Relaxed structures from a DFT study of the reaction O-H* + SiMe3(OMe) → O-SiMe3* + MeOH (first ligand exchange) on amorphous SiO2 with 4.1 OH per nm²

They can include metastable forms and reference structures, such as a clean host or a free molecule. Learned potentials proposed many of the starting structures, and made any amorphous part.

A slab (C4H24O61Si30), relaxed in r2SCAN+rVV10 with the first 34 atoms held:
119
Lattice="12.0481 0 0 -0.1842 12.0409 0 0 0 27.5" pbc="T T F"
H 6.495 8.504 6
H 1.397 2.37 6.221
H 5.891 4.253 6.189
H 11.44 11.547 6.235
O 0.269 11.591 6.618
O 0.771 2.226 6.933
O 8.161 3.645 7.092
H 10.633 4.226 7.212
Si 6.606 3.958 7.436
Si 6.571 8.685 7.449
Si 0.771 0.764 7.654
O 7.192 10.182 7.743
H 2.94 4.14 7.884
Si 9.444 3.98 8.027
O 5.941 2.668 8.148
O 7.549 7.546 8.092
O 5.076 8.57 8.086
O 2.237 0.405 8.21
O 6.488 5.182 8.481
O 9.145 0.083 8.704
O 11.695 0.874 8.784
O 9.067 5.368 8.81
O 3.884 10.753 8.875
O 9.703 2.679 8.951
Si 7.654 6.183 8.968
Si 7.948 10.878 9
Si 3.326 0.06 9.347
Si 10.2 1.178 9.301
Si 4.285 9.267 9.312
O 8.806 9.659 9.647
O 2.968 8.441 9.835
O 6.863 11.426 10.101
O 5.329 9.28 10.562
O 2.308 11.819 10.685
Si 3.009 4.295 9.33
O 3.009 5.891 9.466
O 4.472 1.163 9.661
Si 5.364 2.516 9.668
O 4.376 3.743 9.99
O 1.793 3.592 10.144
O 7.322 6.421 10.537
Si 2.848 7.022 10.576
O 6.53 2.628 10.805
O 10.349 1.094 10.903
Si 9.199 9.473 11.213
O 1.407 6.795 11.286
O 10.687 10 11.479
O 11.73 3.266 11.575
O 4.134 7.032 11.581
Si 1.299 3.316 11.664
O 9.001 7.962 11.718
Si 7.108 11.491 11.705
O 9.045 3.178 11.787
Si 10.45 2.351 11.928
Si 4.963 8.403 11.912
O 7.961 0.865 12.035
Si 7.606 2.438 12.007
Si 7.658 7.08 11.968
Si 2.014 0.29 12.137
O 8.182 10.364 12.103
O 1.966 1.925 12.209
O 0.332 11.805 12.366
O 6.407 7.992 12.497
O 1.701 4.58 12.629
O 5.869 11.324 12.73
Si 1.183 6.127 12.755
O 3.971 9.266 12.847
Si 11.436 10.579 12.787
O 7.949 6.04 13.165
O 0.261 9.328 13.316
O 2.769 11.638 13.268
O 10.711 1.803 13.418
O 11.723 6.157 13.356
O 7.112 2.763 13.514
O 1.975 7.186 13.717
O 10.366 11.206 13.855
Si 3.373 10.288 13.952
H 4.118 5.622 14.136
H 4.326 3.868 14.25
Si 1.177 8.475 14.35
Si 5.953 11.279 14.383
Si 10.274 0.657 14.475
H 8.004 10.378 14.487
H 2.228 2.68 14.745
Si 8.275 6.422 14.724
O 8.725 0.947 14.808
H 0.491 3.016 14.831
C 4.357 4.802 14.816
O 9.717 7.18 14.753
Si 7.362 1.859 14.867
Si 11.22 6.62 14.859
O 2.285 9.516 14.878
O 7.126 10.262 14.87
O 4.571 10.681 14.941
O 6.206 0.736 14.951
H 5.388 4.94 15.152
H 7.012 8.247 15.173
C 1.425 3.035 15.395
O 7.125 7.312 15.402
O 0.148 7.812 15.41
O 8.447 5.052 15.593
O 11.179 0.723 15.813
O 1.663 4.377 15.832
H 9.356 4.921 15.916
O 11.22 5.358 15.877
H 0.075 4.983 16.031
H 7.6 3.693 16.057
H 1.338 2.361 16.25
O 7.291 2.771 16.176
Si 3.241 4.768 16.306
H 2.864 7.216 16.409
H 10.905 1.317 16.514
H 3.953 2.489 17.006
C 3.12 6.43 17.12
C 3.823 3.458 17.494
H 4.085 6.696 17.557
H 4.798 3.735 17.902
H 2.376 6.437 17.919
H 3.134 3.33 18.332

A slab (C4H24O61Si30), relaxed in r2SCAN+rVV10 with the first 34 atoms held:
119
Lattice="12.0481 0 0 -0.1842 12.0409 0 0 0 27.5" pbc="T T F"
H 6.495 8.504 6
H 1.397 2.37 6.221
H 5.891 4.253 6.189
H 11.44 11.547 6.235
O 0.269 11.591 6.618
O 0.771 2.226 6.933
O 8.161 3.645 7.092
H 10.633 4.226 7.212
Si 6.606 3.958 7.436
Si 6.571 8.685 7.449
Si 0.771 0.764 7.654
O 7.192 10.182 7.743
H 2.94 4.14 7.884
Si 9.444 3.98 8.027
O 5.941 2.668 8.148
O 7.549 7.546 8.092
O 5.076 8.57 8.086
O 2.237 0.405 8.21
O 6.488 5.182 8.481
O 9.145 0.083 8.704
O 11.695 0.874 8.784
O 9.067 5.368 8.81
O 3.884 10.753 8.875
O 9.703 2.679 8.951
Si 7.654 6.183 8.968
Si 7.948 10.878 9
Si 3.326 0.06 9.347
Si 10.2 1.178 9.301
Si 4.285 9.267 9.312
O 8.806 9.659 9.647
O 2.968 8.441 9.835
O 6.863 11.426 10.101
O 5.329 9.28 10.562
O 2.308 11.819 10.685
Si 3.016 4.29 9.327
O 2.999 5.884 9.466
O 4.469 1.166 9.66
Si 5.366 2.515 9.669
O 4.387 3.75 9.987
O 1.81 3.562 10.133
O 7.32 6.415 10.537
Si 2.845 7.021 10.571
O 6.524 2.616 10.814
O 10.349 1.095 10.901
Si 9.196 9.47 11.216
O 1.396 6.799 11.272
O 11.722 3.285 11.524
O 10.682 9.987 11.513
Si 1.29 3.303 11.646
O 4.129 7.028 11.575
O 8.999 7.956 11.711
Si 7.108 11.491 11.705
O 9.035 3.186 11.761
Si 10.446 2.373 11.901
Si 4.961 8.398 11.909
O 7.968 0.861 12.043
Si 7.608 2.433 12.011
Si 7.656 7.078 11.967
Si 2.004 0.273 12.143
O 8.174 10.356 12.101
O 1.929 1.91 12.222
O 0.335 11.764 12.386
O 6.404 7.989 12.491
O 1.698 4.572 12.605
Si 1.18 6.119 12.733
O 5.865 11.328 12.728
O 3.972 9.259 12.849
Si 11.414 10.565 12.833
O 7.95 6.049 13.172
O 2.766 11.624 13.272
O 10.723 1.851 13.393
O 11.727 6.113 13.356
O 0.203 9.304 13.402
O 7.138 2.761 13.524
O 1.97 7.17 13.703
O 10.344 11.232 13.877
Si 3.372 10.274 13.958
Si 1.173 8.438 14.379
Si 5.96 11.279 14.379
Si 10.333 0.713 14.475
H 2.701 3.243 14.525
H 8.033 10.436 14.544
Si 8.265 6.451 14.73
O 8.782 0.983 14.844
O 9.736 7.16 14.761
Si 7.4 1.861 14.881
Si 11.222 6.556 14.859
O 2.287 9.489 14.881
O 7.138 10.263 14.861
O 4.576 10.683 14.938
O 6.249 0.728 14.957
H 7.053 8.327 15.137
O 7.142 7.392 15.378
O 0.184 7.708 15.443
C 3.015 3.663 15.48
H 2.829 4.74 15.458
H 4.097 3.52 15.56
O 8.377 5.095 15.627
O 11.319 0.832 15.742
O 11.121 5.27 15.842
H 2.045 0.584 15.88
H 11.747 1.684 15.928
H 9.297 4.924 15.901
H 11.819 4.603 16.01
H 7.546 3.714 16.062
O 7.272 2.781 16.182
C 2.428 0.982 16.823
O 0.525 3.155 16.756
H 3.494 0.742 16.874
Si 2.194 2.823 16.908
H 1.925 0.45 17.633
H 10.7 3.09 17.609
C 11.741 3.021 17.924
H 11.895 2.05 18.4
C 2.777 3.516 18.533
H 3.859 3.386 18.606
H 11.957 3.819 18.637
H 2.571 4.586 18.614
H 2.329 3.016 19.393

A slab (C4H24O61Si30), relaxed in r2SCAN+rVV10 with the first 34 atoms held:
119
Lattice="12.0481 0 0 -0.1842 12.0409 0 0 0 27.5" pbc="T T F"
H 6.495 8.504 6
H 1.397 2.37 6.221
H 5.891 4.253 6.189
H 11.44 11.547 6.235
O 0.269 11.591 6.618
O 0.771 2.226 6.933
O 8.161 3.645 7.092
H 10.633 4.226 7.212
Si 6.606 3.958 7.436
Si 6.571 8.685 7.449
Si 0.771 0.764 7.654
O 7.192 10.182 7.743
H 2.94 4.14 7.884
Si 9.444 3.98 8.027
O 5.941 2.668 8.148
O 7.549 7.546 8.092
O 5.076 8.57 8.086
O 2.237 0.405 8.21
O 6.488 5.182 8.481
O 9.145 0.083 8.704
O 11.695 0.874 8.784
O 9.067 5.368 8.81
O 3.884 10.753 8.875
O 9.703 2.679 8.951
Si 7.654 6.183 8.968
Si 7.948 10.878 9
Si 3.326 0.06 9.347
Si 10.2 1.178 9.301
Si 4.285 9.267 9.312
O 8.806 9.659 9.647
O 2.968 8.441 9.835
O 6.863 11.426 10.101
O 5.329 9.28 10.562
O 2.308 11.819 10.685
Si 3.018 4.293 9.328
O 3.011 5.888 9.458
O 4.469 1.165 9.661
Si 5.367 2.514 9.669
O 4.388 3.748 9.988
O 1.812 3.579 10.148
O 7.321 6.418 10.536
Si 2.85 7.019 10.568
O 6.531 2.616 10.807
O 10.349 1.094 10.902
Si 9.195 9.473 11.217
O 1.401 6.786 11.264
O 11.728 3.275 11.538
O 10.676 10.006 11.511
O 4.133 7.026 11.573
Si 1.295 3.309 11.66
O 9.003 7.958 11.711
Si 7.105 11.49 11.706
O 9.039 3.179 11.776
Si 10.45 2.365 11.912
Si 4.964 8.396 11.91
O 7.965 0.859 12.045
Si 7.607 2.432 12.01
Si 7.66 7.077 11.966
Si 2.01 0.278 12.14
O 8.171 10.356 12.104
O 1.944 1.915 12.226
O 0.335 11.784 12.39
O 6.408 7.989 12.491
O 1.69 4.576 12.628
Si 1.172 6.128 12.734
O 5.861 11.325 12.728
Si 11.411 10.584 12.828
O 3.974 9.253 12.851
O 7.951 6.039 13.163
O 11.718 6.144 13.346
O 2.77 11.619 13.261
O 10.728 1.835 13.403
O 0.205 9.324 13.391
O 7.116 2.763 13.516
O 1.965 7.188 13.693
O 10.354 11.25 13.887
Si 3.372 10.272 13.954
Si 1.166 8.452 14.37
Si 5.953 11.278 14.379
Si 10.292 0.724 14.492
H 8.019 10.415 14.525
H 2.956 4.406 14.677
Si 8.271 6.425 14.724
O 9.725 7.167 14.749
O 8.744 0.988 14.842
Si 7.363 1.871 14.88
Si 11.217 6.574 14.859
O 2.28 9.5 14.88
O 7.13 10.265 14.866
O 4.57 10.681 14.94
O 6.219 0.732 14.951
H 2.022 1.572 15.067
H 7.031 8.272 15.153
O 7.131 7.338 15.387
O 0.173 7.735 15.435
O 8.415 5.059 15.599
H 4.392 4.279 15.687
C 3.316 4.477 15.704
H 0.044 1.067 15.779
O 11.138 5.291 15.833
O 11.145 0.922 15.852
H 3.521 1.2 15.896
H 9.337 4.899 15.877
H 3.177 5.504 16.049
C 2.496 1.549 16.054
H 7.548 3.709 16.071
O 7.217 2.792 16.175
H 11.917 4.771 16.161
H 2.002 0.798 16.679
Si 2.488 3.253 16.818
O 0.879 3.738 16.958
H 11.069 3.281 17.707
C 0.065 3.189 18.001
H 0.278 2.128 18.155
H 4.322 2.956 18.412
C 3.265 3.221 18.506
H 0.232 3.73 18.934
H 3.212 4.2 18.987
H 2.801 2.49 19.171

A slab (C4H24O61Si30), relaxed in r2SCAN+rVV10 with the first 34 atoms held:
119
Lattice="12.0481 0 0 -0.1842 12.0409 0 0 0 27.5" pbc="T T F"
H 6.495 8.504 6
H 1.397 2.37 6.221
H 5.891 4.253 6.189
H 11.44 11.547 6.236
O 0.269 11.59 6.618
O 0.771 2.226 6.933
O 8.161 3.645 7.092
H 10.634 4.226 7.212
Si 6.606 3.958 7.436
Si 6.571 8.685 7.449
Si 0.771 0.764 7.654
O 7.192 10.182 7.744
H 2.94 4.14 7.884
Si 9.444 3.98 8.027
O 5.941 2.668 8.148
O 7.549 7.546 8.092
O 5.076 8.57 8.086
O 2.237 0.405 8.21
O 6.488 5.182 8.481
O 9.145 0.083 8.704
O 11.695 0.874 8.784
O 9.067 5.368 8.81
O 3.884 10.753 8.875
O 9.703 2.679 8.951
Si 7.654 6.183 8.968
Si 7.948 10.878 9
Si 3.326 0.06 9.346
Si 10.2 1.178 9.301
Si 4.285 9.267 9.312
O 8.806 9.659 9.647
O 2.968 8.441 9.835
O 6.863 11.426 10.101
O 5.329 9.28 10.562
O 2.308 11.819 10.685
Si 3.011 4.296 9.329
O 3.011 5.891 9.465
O 4.472 1.163 9.661
Si 5.365 2.516 9.67
O 4.378 3.744 9.99
O 1.794 3.593 10.142
O 7.324 6.422 10.537
Si 2.848 7.022 10.576
O 6.529 2.628 10.808
O 10.354 1.098 10.903
Si 9.197 9.473 11.213
O 1.408 6.794 11.286
O 10.685 10.004 11.477
O 11.731 3.275 11.569
O 4.133 7.032 11.581
Si 1.3 3.32 11.662
O 9.002 7.962 11.719
Si 7.109 11.492 11.704
O 9.045 3.18 11.786
Si 10.453 2.359 11.924
Si 4.964 8.402 11.912
O 7.968 0.864 12.026
Si 7.609 2.436 12.008
Si 7.66 7.079 11.969
Si 2.012 0.292 12.136
O 8.179 10.361 12.104
O 1.963 1.926 12.207
O 0.33 11.807 12.368
O 6.407 7.989 12.498
O 1.705 4.582 12.627
O 5.87 11.329 12.731
Si 1.185 6.127 12.757
O 3.973 9.266 12.847
Si 11.432 10.581 12.787
O 7.955 6.038 13.164
O 0.259 9.33 13.314
O 2.769 11.64 13.265
O 10.721 1.814 13.415
O 11.727 6.159 13.363
O 7.121 2.751 13.518
O 1.978 7.191 13.715
Si 3.374 10.291 13.949
O 10.357 11.203 13.856
H 4.106 5.639 14.095
H 4.352 3.891 14.219
Si 1.178 8.478 14.346
Si 5.954 11.277 14.383
Si 10.283 0.67 14.463
H 7.995 10.362 14.455
H 2.238 2.711 14.737
Si 8.286 6.407 14.725
O 8.726 0.916 14.793
H 0.501 3.052 14.846
C 4.371 4.83 14.778
O 9.721 7.179 14.755
Si 7.374 1.846 14.871
Si 11.226 6.622 14.865
O 2.283 9.521 14.875
O 7.127 10.253 14.862
O 4.571 10.681 14.94
O 6.211 0.73 14.96
H 5.404 4.992 15.098
H 7.005 8.218 15.17
C 1.442 3.068 15.395
O 7.133 7.29 15.412
O 0.15 7.823 15.411
O 8.467 5.034 15.583
O 11.217 0.88 15.768
O 1.691 4.412 15.828
H 9.376 4.897 15.905
O 11.228 5.37 15.89
H 7.625 3.673 16.066
H 0.079 4.992 16.051
O 7.305 2.755 16.18
H 1.354 2.4 16.253
Si 3.274 4.793 16.282
H 2.86 7.235 16.409
H 11.066 0.328 16.537
H 3.945 2.502 16.977
C 3.175 6.454 17.102
C 3.877 3.481 17.457
H 4.161 6.737 17.479
H 4.883 3.727 17.806
H 2.481 6.448 17.945
H 3.229 3.389 18.332

A slab (H12O60Si29), relaxed in r2SCAN+rVV10 with the first 34 atoms held:
101
Lattice="12.0481 0 0 -0.1842 12.0409 0 0 0 27.5" pbc="T T F"
H 6.495 8.504 6
H 1.397 2.37 6.221
H 5.891 4.253 6.189
H 11.44 11.547 6.236
O 0.269 11.59 6.618
O 0.771 2.226 6.933
O 8.161 3.645 7.092
H 10.634 4.226 7.212
Si 6.606 3.958 7.436
Si 6.571 8.685 7.449
Si 0.771 0.764 7.654
O 7.192 10.182 7.744
H 2.94 4.14 7.884
Si 9.444 3.98 8.027
O 5.941 2.668 8.148
O 7.549 7.546 8.092
O 5.076 8.57 8.086
O 2.237 0.405 8.21
O 6.488 5.182 8.481
O 9.145 0.083 8.704
O 11.695 0.874 8.784
O 9.067 5.368 8.81
O 3.884 10.753 8.875
O 9.703 2.679 8.951
Si 7.654 6.183 8.968
Si 7.948 10.878 9
Si 3.326 0.06 9.346
Si 10.2 1.178 9.301
Si 4.285 9.267 9.312
O 8.806 9.659 9.647
O 2.968 8.441 9.835
O 6.863 11.426 10.101
O 5.329 9.28 10.562
O 2.308 11.819 10.685
Si 3.018 4.295 9.329
O 3.018 5.892 9.454
O 4.471 1.164 9.66
Si 5.368 2.514 9.671
O 4.387 3.747 9.989
O 1.81 3.597 10.158
O 7.322 6.419 10.536
Si 2.855 7.018 10.568
O 6.53 2.622 10.811
O 10.352 1.094 10.902
Si 9.196 9.472 11.215
O 1.409 6.78 11.271
O 11.73 3.277 11.547
O 10.682 9.995 11.5
O 4.136 7.027 11.575
Si 1.297 3.309 11.669
O 9.001 7.959 11.715
Si 7.106 11.49 11.705
O 9.043 3.179 11.778
Si 10.453 2.362 11.913
Si 4.96 8.4 11.91
O 7.967 0.86 12.035
Si 7.61 2.433 12.012
Si 7.655 7.082 11.966
Si 2.011 0.279 12.142
O 8.178 10.36 12.104
O 1.947 1.913 12.218
O 0.336 11.779 12.373
O 6.407 7.998 12.489
O 1.686 4.569 12.651
Si 1.177 6.12 12.738
O 5.863 11.322 12.725
O 3.964 9.254 12.847
Si 11.427 10.571 12.812
O 7.939 6.051 13.171
O 11.711 6.143 13.337
O 2.765 11.62 13.268
O 10.731 1.828 13.404
O 0.225 9.309 13.363
O 7.133 2.755 13.524
O 1.963 7.169 13.711
O 10.369 11.221 13.881
Si 3.369 10.273 13.957
Si 1.172 8.449 14.366
Si 5.951 11.275 14.378
Si 10.305 0.699 14.471
H 8.008 10.398 14.467
Si 8.232 6.461 14.731
O 8.748 0.929 14.809
Si 11.192 6.601 14.828
O 9.702 7.183 14.758
Si 7.387 1.847 14.877
O 2.279 9.496 14.883
O 7.134 10.258 14.852
O 4.573 10.671 14.937
O 6.229 0.725 14.953
H 7.026 8.343 15.132
O 7.107 7.405 15.365
O 0.152 7.746 15.42
O 8.34 5.112 15.633
O 11.259 0.951 15.755
O 11.108 5.305 15.818
H 11.835 4.683 15.882
H 9.247 4.924 15.924
H 7.535 3.697 16.071
O 7.323 2.75 16.187
H 11.075 0.485 16.571

A slab (C3H20O60Si30), relaxed in r2SCAN+rVV10 with the first 34 atoms held:
113
Lattice="12.0481 0 0 -0.1842 12.0409 0 0 0 27.5" pbc="T T F"
H 6.495 8.504 6
H 1.397 2.37 6.221
H 5.891 4.253 6.189
H 11.44 11.547 6.235
O 0.269 11.591 6.618
O 0.771 2.226 6.933
O 8.161 3.645 7.092
H 10.633 4.226 7.212
Si 6.606 3.958 7.436
Si 6.571 8.685 7.449
Si 0.771 0.764 7.654
O 7.192 10.182 7.743
H 2.94 4.14 7.884
Si 9.444 3.98 8.027
O 5.941 2.668 8.148
O 7.549 7.546 8.092
O 5.076 8.57 8.086
O 2.237 0.405 8.21
O 6.488 5.182 8.481
O 9.145 0.083 8.704
O 11.695 0.874 8.784
O 9.067 5.368 8.81
O 3.884 10.753 8.875
O 9.703 2.679 8.951
Si 7.654 6.183 8.968
Si 7.948 10.878 9
Si 3.326 0.06 9.347
Si 10.2 1.178 9.301
Si 4.285 9.267 9.312
O 8.806 9.659 9.647
O 2.968 8.441 9.835
O 6.863 11.426 10.101
O 5.329 9.28 10.562
O 2.308 11.819 10.685
Si 3.014 4.294 9.332
O 2.998 5.889 9.473
O 4.471 1.165 9.662
Si 5.369 2.515 9.672
O 4.386 3.748 9.987
O 1.807 3.585 10.156
O 7.319 6.417 10.536
Si 2.846 7.024 10.58
O 6.529 2.622 10.816
O 10.359 1.093 10.901
Si 9.203 9.467 11.21
O 1.406 6.798 11.297
O 10.698 9.977 11.474
O 11.733 3.276 11.569
O 4.132 7.033 11.582
Si 1.301 3.312 11.672
O 9.003 7.955 11.71
Si 7.116 11.488 11.705
O 9.05 3.177 11.776
Si 10.456 2.354 11.921
Si 4.962 8.405 11.912
O 7.976 0.859 12.031
Si 7.617 2.432 12.012
Si 7.655 7.083 11.964
Si 2.012 0.282 12.141
O 8.188 10.358 12.098
O 1.952 1.916 12.224
O 0.338 11.78 12.372
O 6.409 8.001 12.488
O 1.701 4.576 12.643
O 5.876 11.327 12.732
Si 1.186 6.124 12.762
O 3.97 9.266 12.848
Si 11.435 10.557 12.788
O 7.937 6.055 13.173
O 0.256 9.305 13.332
O 2.77 11.636 13.272
O 10.725 1.807 13.408
O 11.728 6.13 13.385
O 7.156 2.75 13.53
O 1.975 7.17 13.738
O 10.352 11.186 13.837
Si 3.38 10.288 13.956
Si 1.185 8.466 14.366
Si 5.967 11.284 14.385
Si 10.327 0.649 14.469
H 8.033 10.426 14.54
Si 8.236 6.483 14.727
O 9.7 7.216 14.74
O 8.777 0.919 14.825
Si 7.424 1.844 14.882
H 0.481 3.316 14.878
Si 11.192 6.642 14.854
O 2.289 9.516 14.884
O 7.14 10.26 14.865
O 4.581 10.69 14.939
O 6.254 0.733 14.963
H 1.896 2.323 15.132
H 7.034 8.364 15.134
O 7.107 7.423 15.36
O 0.151 7.795 15.424
O 8.355 5.138 15.637
O 11.275 0.733 15.749
C 1.105 2.865 15.656
O 11.09 5.394 15.9
H 11.831 4.791 16.016
H 9.258 4.993 15.967
H 7.574 3.709 16.054
O 7.375 2.761 16.186
H 1.605 3.655 16.228
Si 0.119 1.706 16.746
H 1.904 0.034 17.052
H 10.166 3.076 17.263
C 1.256 0.611 17.716
C 10.979 2.631 17.841
H 0.51 11.947 18.332
H 1.9 1.195 18.378
H 11.467 3.427 18.41
H 10.516 1.949 18.558

A slab (C3H20O60Si30), relaxed in r2SCAN+rVV10 with the first 34 atoms held:
113
Lattice="12.0481 0 0 -0.1842 12.0409 0 0 0 27.5" pbc="T T F"
H 6.495 8.504 6
H 1.397 2.37 6.221
H 5.891 4.253 6.189
H 11.44 11.547 6.235
O 0.269 11.591 6.618
O 0.771 2.226 6.933
O 8.161 3.645 7.092
H 10.633 4.226 7.212
Si 6.606 3.958 7.436
Si 6.571 8.685 7.449
Si 0.771 0.764 7.654
O 7.192 10.182 7.743
H 2.94 4.14 7.884
Si 9.444 3.98 8.027
O 5.941 2.668 8.148
O 7.549 7.546 8.092
O 5.076 8.57 8.086
O 2.237 0.405 8.21
O 6.488 5.182 8.481
O 9.145 0.083 8.704
O 11.695 0.874 8.784
O 9.067 5.368 8.81
O 3.884 10.753 8.875
O 9.703 2.679 8.951
Si 7.654 6.183 8.968
Si 7.948 10.878 9
Si 3.326 0.06 9.347
Si 10.2 1.178 9.301
Si 4.285 9.267 9.312
O 8.806 9.659 9.647
O 2.968 8.441 9.835
O 6.863 11.426 10.101
O 5.329 9.28 10.562
O 2.308 11.819 10.685
Si 3.017 4.295 9.33
O 3.016 5.892 9.455
O 4.471 1.164 9.661
Si 5.367 2.514 9.67
O 4.385 3.747 9.988
O 1.809 3.599 10.16
O 7.323 6.418 10.538
Si 2.854 7.019 10.569
O 6.53 2.626 10.809
O 10.351 1.093 10.902
Si 9.2 9.471 11.213
O 1.41 6.781 11.273
O 10.691 9.985 11.486
O 11.729 3.275 11.551
O 4.136 7.028 11.576
Si 1.296 3.309 11.671
O 9.002 7.959 11.715
Si 7.11 11.49 11.705
O 9.045 3.179 11.779
Si 10.453 2.358 11.918
Si 4.961 8.401 11.91
O 7.964 0.863 12.033
Si 7.609 2.436 12.011
Si 7.656 7.084 11.967
Si 2.012 0.281 12.142
O 8.185 10.362 12.101
O 1.949 1.915 12.219
O 0.338 11.779 12.369
O 6.407 7.999 12.49
O 1.684 4.57 12.654
Si 1.178 6.122 12.74
O 5.869 11.318 12.728
O 3.963 9.256 12.847
Si 11.426 10.57 12.8
O 7.941 6.057 13.176
O 11.711 6.145 13.342
O 2.767 11.623 13.27
O 10.731 1.825 13.408
O 0.229 9.312 13.36
O 7.13 2.76 13.522
O 1.963 7.17 13.715
O 10.356 11.215 13.853
Si 3.372 10.276 13.956
Si 1.173 8.454 14.365
Si 5.956 11.279 14.38
Si 10.31 0.685 14.474
H 8.022 10.42 14.506
Si 8.233 6.468 14.736
O 8.747 0.932 14.796
Si 11.194 6.607 14.831
O 9.703 7.189 14.766
Si 7.39 1.849 14.87
O 2.281 9.5 14.883
O 7.139 10.268 14.865
O 4.577 10.672 14.937
O 6.227 0.731 14.951
H 7.033 8.351 15.141
O 7.109 7.413 15.371
O 0.15 7.756 15.421
O 8.34 5.118 15.639
O 11.219 0.851 15.777
H 11.822 4.659 15.826
O 11.118 5.311 15.823
H 9.248 4.931 15.929
H 7.545 3.698 16.068
O 7.335 2.75 16.185
H 10.51 9.927 16.604
H 9.021 10.814 16.961
H 1.208 11.224 17.143
Si 11.2 0.212 17.321
C 10.054 10.657 17.28
H 1.508 0.844 17.725
C 0.739 11.965 17.795
H 9.368 1.698 18.046
H 10.018 10.202 18.274
C 10.372 1.468 18.413
H 10.939 2.401 18.443
H 0.818 11.599 18.822
H 10.278 1.107 19.44

A slab (C3H20O60Si30), relaxed in r2SCAN+rVV10 with the first 34 atoms held:
113
Lattice="12.0481 0 0 -0.1842 12.0409 0 0 0 27.5" pbc="T T F"
H 6.495 8.504 6
H 1.397 2.37 6.221
H 5.891 4.253 6.189
H 11.44 11.547 6.235
O 0.269 11.591 6.618
O 0.771 2.226 6.933
O 8.161 3.645 7.092
H 10.633 4.226 7.212
Si 6.606 3.958 7.436
Si 6.571 8.685 7.449
Si 0.771 0.764 7.654
O 7.192 10.182 7.743
H 2.94 4.14 7.884
Si 9.444 3.98 8.027
O 5.941 2.668 8.148
O 7.549 7.546 8.092
O 5.076 8.57 8.086
O 2.237 0.405 8.21
O 6.488 5.182 8.481
O 9.145 0.083 8.704
O 11.695 0.874 8.784
O 9.067 5.368 8.81
O 3.884 10.753 8.875
O 9.703 2.679 8.951
Si 7.654 6.183 8.968
Si 7.948 10.878 9
Si 3.326 0.06 9.347
Si 10.2 1.178 9.301
Si 4.285 9.267 9.312
O 8.806 9.659 9.647
O 2.968 8.441 9.835
O 6.863 11.426 10.101
O 5.329 9.28 10.562
O 2.308 11.819 10.685
Si 3.014 4.298 9.33
O 3.01 5.893 9.459
O 4.472 1.164 9.662
Si 5.363 2.516 9.667
O 4.387 3.75 9.987
O 1.811 3.591 10.156
O 7.313 6.427 10.531
Si 2.847 7.02 10.575
O 6.526 2.62 10.813
O 10.339 1.091 10.903
Si 9.201 9.466 11.212
O 1.407 6.787 11.282
O 11.733 3.269 11.54
O 10.687 9.992 11.484
O 4.136 7.027 11.575
Si 1.301 3.315 11.672
O 8.999 7.957 11.714
Si 7.108 11.483 11.703
O 9.044 3.177 11.769
Si 10.457 2.361 11.913
Si 4.962 8.397 11.91
Si 7.614 2.436 12.001
Si 7.655 7.076 11.964
Si 2.008 0.286 12.14
O 7.948 0.858 12.063
O 8.184 10.359 12.103
O 1.956 1.918 12.219
O 0.328 11.796 12.364
O 6.408 7.994 12.497
O 1.689 4.576 12.643
O 5.864 11.3 12.722
Si 1.168 6.125 12.754
Si 11.424 10.579 12.796
O 3.969 9.255 12.85
O 7.939 6.018 13.14
O 11.709 6.164 13.349
O 2.76 11.621 13.268
O 10.721 1.829 13.403
O 0.24 9.334 13.351
O 7.147 2.767 13.527
O 1.964 7.181 13.716
O 10.344 11.226 13.844
Si 3.359 10.271 13.953
Si 1.16 8.455 14.364
H 7.992 10.31 14.422
Si 5.952 11.239 14.367
Si 10.336 0.694 14.478
Si 8.274 6.355 14.713
O 9.696 7.15 14.737
Si 7.393 1.818 14.832
O 6.239 0.701 14.939
O 8.782 0.988 14.86
Si 11.203 6.584 14.868
O 2.275 9.5 14.886
O 7.135 10.241 14.862
O 4.565 10.673 14.939
H 6.992 8.154 15.194
O 7.112 7.221 15.414
O 0.131 7.785 15.418
O 8.557 4.993 15.53
O 11.269 0.836 15.761
H 7.881 4.355 15.815
O 11.311 5.336 15.881
H 10.471 4.868 15.998
O 7.255 2.79 16.136
H 10.704 9.877 16.575
H 6.637 2.523 16.818
H 1.429 11.23 16.817
H 9.248 10.745 17.078
Si 11.436 0.159 17.272
C 10.309 10.593 17.301
H 1.751 0.836 17.442
C 1.02 11.937 17.543
H 9.671 1.569 18.266
H 10.369 10.122 18.285
H 11.253 2.335 18.427
C 10.726 1.38 18.483
H 1.218 11.537 18.54
H 10.795 1.016 19.511
